Relaxed structures from a DFT study of interstitial H next to interstitial O in HfZrO4 (Pc); polar orthorhombic phase, Hf and Zr in alternate (001) planes

They can include metastable forms, forms that only their symmetry keeps from distorting, and reference structures, such as a clean host or a free molecule. Many lattices were held, and may come from another functional. Learned potentials proposed many of the starting structures, and made any amorphous part.

A supercell with the defect (1 H, 24 Hf, 97 O and 24 Zr atoms, net moment 1 μB), relaxed in HSE06:
146
Lattice="-5.2731 -10.1022 5.0861 -5.25 5.0511 -10.1482 5.2808 -5.0511 -10.1641" pbc="T T T"
Zr -0.142 -1.227 -17.734
O -1.417 -4.904 -16.478
O -1.383 0.18 -16.477
O -0.703 -2.207 -15.917
Hf 0.201 -3.882 -15.216
Hf -2.426 -1.151 -15.198
Hf -2.395 -6.274 -15.066
O -3.311 -8.165 -14.742
O -1.182 -4.863 -13.952
O -3.816 -0.166 -13.955
O -1.167 0.192 -13.954
O -3.85 -5.261 -13.946
O -4.53 -2.863 -13.398
O 0.72 -2.874 -13.417
O -1.918 -2.164 -13.39
O -4.683 -8.032 -13.223
O -1.885 -7.118 -13.154
Zr -2.793 -8.936 -12.71
Zr -5.441 -6.157 -12.651
Zr -2.768 -3.861 -12.669
Zr 2.496 -3.861 -12.697
Zr -0.136 -1.177 -12.683
Zr -2.782 1.203 -12.675
Zr -0.102 -6.238 -12.63
O -4.01 -10.291 -11.398
O -1.386 -9.913 -11.413
O -4.039 -5.207 -11.395
O 1.245 -5.215 -11.385
O 3.84 -4.894 -11.407
O -1.383 -4.84 -11.388
O -4.031 -0.161 -11.394
O -1.411 0.205 -11.403
O -5.97 -7.245 -10.857
O -3.333 -2.846 -10.854
O 1.938 -2.848 -10.878
O -5.962 -2.198 -10.94
O -0.697 -2.174 -10.857
O -3.374 2.253 -10.884
O -3.325 -7.918 -10.838
O -0.652 -7.219 -10.775
Hf -2.412 -11.274 -10.126
Hf -5.05 -8.928 -10.146
Hf 0.201 -8.94 -10.122
Hf 2.791 -6.252 -10.137
Hf -2.427 -6.24 -10.149
Hf 0.187 -3.863 -10.142
Hf -5.067 -3.839 -10.132
Hf -2.434 -1.163 -10.144
Hf -5.082 1.179 -10.124
O -3.803 -10.285 -8.879
O -1.14 -9.952 -8.871
O -3.818 -5.23 -8.888
O 1.428 -5.227 -8.881
O -6.454 -4.901 -8.917
O -1.191 -4.86 -8.879
O 4.01 -4.894 -8.862
O -3.813 -0.19 -8.873
O -6.437 0.15 -8.881
O -1.19 0.188 -8.889
O -7.068 -2.272 -8.524
O 0.733 -7.9 -8.372
O -1.918 -2.179 -8.35
O -1.892 -12.293 -8.324
O -4.558 -7.93 -8.337
O -7.198 -7.224 -8.342
O -1.929 -7.229 -8.336
O 3.342 -7.241 -8.347
O -4.54 -2.869 -8.327
O 0.716 -2.866 -8.348
O -4.582 2.109 -8.287
Zr -8.038 -3.961 -7.755
Zr -2.76 -8.937 -7.596
Zr 2.464 -8.902 -7.554
Zr -5.405 -6.256 -7.612
Zr -0.151 -6.231 -7.628
Zr -2.775 -3.868 -7.612
Zr 2.468 -3.873 -7.598
Zr -5.395 -1.168 -7.593
Zr -0.155 -1.184 -7.623
Zr -2.781 1.199 -7.596
Zr -0.059 -11.352 -7.54
H -8.06 -1.72 -7.409
O -8.545 -2.11 -6.644
O 1.07 -10.029 -6.371
O -6.707 -4.831 -6.357
O -4.067 -10.271 -6.331
O -1.469 -9.971 -6.318
O -4.049 -5.233 -6.338
O 1.211 -5.219 -6.333
O -9.308 -5.058 -6.347
O -1.415 -4.861 -6.332
O -4.044 -0.19 -6.314
O -1.421 0.161 -6.341
O -3.364 -7.899 -5.799
O 1.915 -7.84 -5.762
O -6 -7.222 -5.794
O -0.746 -7.236 -5.828
O -3.355 -2.86 -5.783
O 1.91 -2.872 -5.79
O -0.722 -2.198 -5.797
O -3.345 2.194 -5.77
O -0.638 -12.331 -5.735
O -6.001 -2.212 -5.721
Hf -2.465 -11.281 -5.055
Hf -5.096 -8.913 -5.078
Hf -7.73 -6.195 -5.063
Hf -2.464 -6.219 -5.085
Hf -5.076 -3.884 -5.068
Hf 0.166 -3.872 -5.072
Hf -2.451 -1.183 -5.061
Hf 0.077 -14.069 -4.984
Hf 0.136 -8.859 -5.046
O -3.841 -10.278 -3.827
O -1.222 -9.901 -3.804
O -9.203 -5.402 -3.773
O -3.845 -5.239 -3.812
O -6.486 -4.865 -3.811
O -1.212 -4.865 -3.82
O -3.827 -0.183 -3.795
O -1.196 0.165 -3.816
O -4.569 -7.916 -3.28
O -7.204 -7.23 -3.29
O -1.917 -7.227 -3.307
O -4.566 -2.881 -3.263
O 0.681 -2.875 -3.258
O -1.928 -2.176 -3.256
O -1.936 -12.27 -3.248
Zr -2.804 -8.899 -2.553
Zr -5.435 -6.232 -2.528
Zr -0.149 -6.216 -2.543
Zr -2.799 -3.87 -2.539
Zr -0.172 -1.187 -2.521
O -4.039 -10.299 -1.282
O -1.416 -9.919 -1.269
O -4.042 -5.241 -1.251
O -1.403 -4.85 -1.265
O -3.36 -7.907 -0.769
O -6.017 -7.273 -0.769
O -3.348 -2.864 -0.737
O -0.713 -2.172 -0.687
Hf -2.449 -11.312 -0.026
Hf -5.111 -8.941 -0.046
Hf -2.439 -6.225 -0.039
O -3.853 -10.352 1.23
O -3.775 -5.266 1.297
O -4.58 -7.971 1.655
